Relaxed structures: Co4N

The amount of Cd in Co4N was varied, by putting it in place of one Co atom (14-fold site) in cells of 40, 20 and 10 atoms. In each cell the atoms and the lattice relaxed.

Co4N (Pm-3m), spin-polarized, relaxed in optB86b-vdW (VASP):
{"group": "Pm-3m", "cell": {"a": 3.695}, "sites": [["Co", "1a", 0, 0, 0], ["Co", "3c", 0, 0.5, 0.5], ["N", "1b", 0.5, 0.5, 0.5]]}

Cd substituting for Co (14-fold site) in Co4N (Pm-3m), 3.12% Cd, spin-polarized, relaxed in PBEsol (our DFT code):
40
Lattice="7.5495 0 0 0 7.3178 -0.0158 0 -0.0158 7.3179" pbc="T T T"
Co 1.947 1.822 -0.004
Co 5.608 1.822 -0.004
Co 3.778 7.296 -0.007
Co 3.778 2.097 1.543
Co 1.948 3.646 1.82
Co 5.607 3.646 1.82
Co 3.778 5.447 1.841
Co 0.003 5.505 1.787
N 1.875 5.457 1.811
N 5.68 5.457 1.811
Co 1.999 7.274 1.819
Co 5.556 7.274 1.819
Cd 0.003 1.772 1.873
N 2.116 1.782 1.86
N 5.439 1.782 1.86
Co 3.778 -0.005 3.647
Co 1.91 5.475 3.639
Co 5.645 5.475 3.639
Co 2.002 1.808 3.686
Co 5.553 1.808 3.686
Co 3.778 3.633 3.663
Co 0.003 3.738 3.69
Co 0.003 7.199 3.744
Co 3.778 5.518 5.426
Co 1.907 -0.013 5.485
Co 5.648 -0.013 5.485
Co 0.003 1.838 5.455
N 1.875 1.816 5.502
Co 3.778 1.785 5.514
N 5.68 1.816 5.502
Co 1.878 3.643 5.468
Co 5.677 3.643 5.468
Co 0.003 5.438 5.509
N 1.891 5.475 5.469
N 5.664 5.475 5.469
Co 3.778 3.74 7.205
Co 0.003 7.256 7.21
Co 0.003 3.673 7.271
Co 1.88 5.476 7.301
Co 5.676 5.476 7.301

Cd substituting for Co (14-fold site) in Co4N (Pm-3m), 6.25% Cd, spin-polarized, relaxed in PBEsol (our DFT code):
{"group": "I4/mmm", "cell": {"a": 7.305, "c": 7.778}, "sites": [["Cd", "2b", 0, 0, 0.5], ["Co", "2a", 0, 0, 0], ["Co", "4c", 0, 0.5, 0], ["Co", "8h", 0.2429, 0.2429, 0], ["Co", "16n", 0, 0.2519, 0.2343], ["N", "4d", 0, 0.5, 0.25], ["N", "4e", 0, 0, 0.2276]]}

Cd substituting for Co (14-fold site) in Co4N (Pm-3m), 6.25% Cd, spin-polarized, relaxed in r2SCAN (our DFT code):
{"group": "I4/mmm", "cell": {"a": 7.382, "c": 7.855}, "sites": [["Cd", "2b", 0, 0, 0.5], ["Co", "2a", 0, 0, 0], ["Co", "4c", 0, 0.5, 0], ["Co", "8h", 0.2408, 0.2408, 0], ["Co", "16n", 0, 0.2515, 0.2379], ["N", "4d", 0, 0.5, 0.25], ["N", "4e", 0, 0, 0.2274]]}

Cd substituting for Co (14-fold site) in Co4N (Pm-3m), 6.25% Cd, spin-polarized, relaxed in HSE06 (our DFT code):
{"group": "I4/mmm", "cell": {"a": 7.561, "c": 8.023}, "sites": [["Cd", "2b", 0, 0, 0.5], ["Co", "2a", 0, 0, 0], ["Co", "4c", 0, 0.5, 0], ["Co", "8h", 0.2434, 0.2434, 0], ["Co", "16n", 0, 0.2497, 0.2443], ["N", "4d", 0, 0.5, 0.25], ["N", "4e", 0, 0, 0.2258]]}

Cd substituting for Co (14-fold site) in Co4N (Pm-3m), 12.5% Cd, spin-polarized, relaxed in PBEsol (our DFT code):
10
Lattice="4.2461 -0.0524 3.5298 0 3.4774 3.4774 -4.2461 -0.0524 3.5298" pbc="T T T"
Cd 0.017 1.442 2.026
Co -2.172 1.685 3.557
Co 2.205 1.685 3.557
Co 0.017 2.108 4.838
N -1.633 1.632 5.314
N 1.667 1.632 5.314
Co -2.172 3.389 5.261
Co 2.205 3.389 5.261
Co 0.017 0.255 6.69
Co 0.017 3.13 7.293

Cd substituting for Co (14-fold site) in Co4N (Pm-3m), 12.5% Cd, spin-polarized, relaxed in optB86b-vdW (VASP):
10
Lattice="4.2852 -0.0549 3.5555 0 3.5007 3.5007 -4.2852 -0.0549 3.5555" pbc="T T T"
Cd 0.017 1.439 2.053
Co -2.202 1.695 3.581
Co 2.236 1.695 3.581
Co 0.017 2.13 4.862
N -1.647 1.645 5.347
N 1.68 1.645 5.347
Co -2.202 3.411 5.297
Co 2.236 3.411 5.297
Co 0.017 0.256 6.736
Co 0.017 3.138 7.355
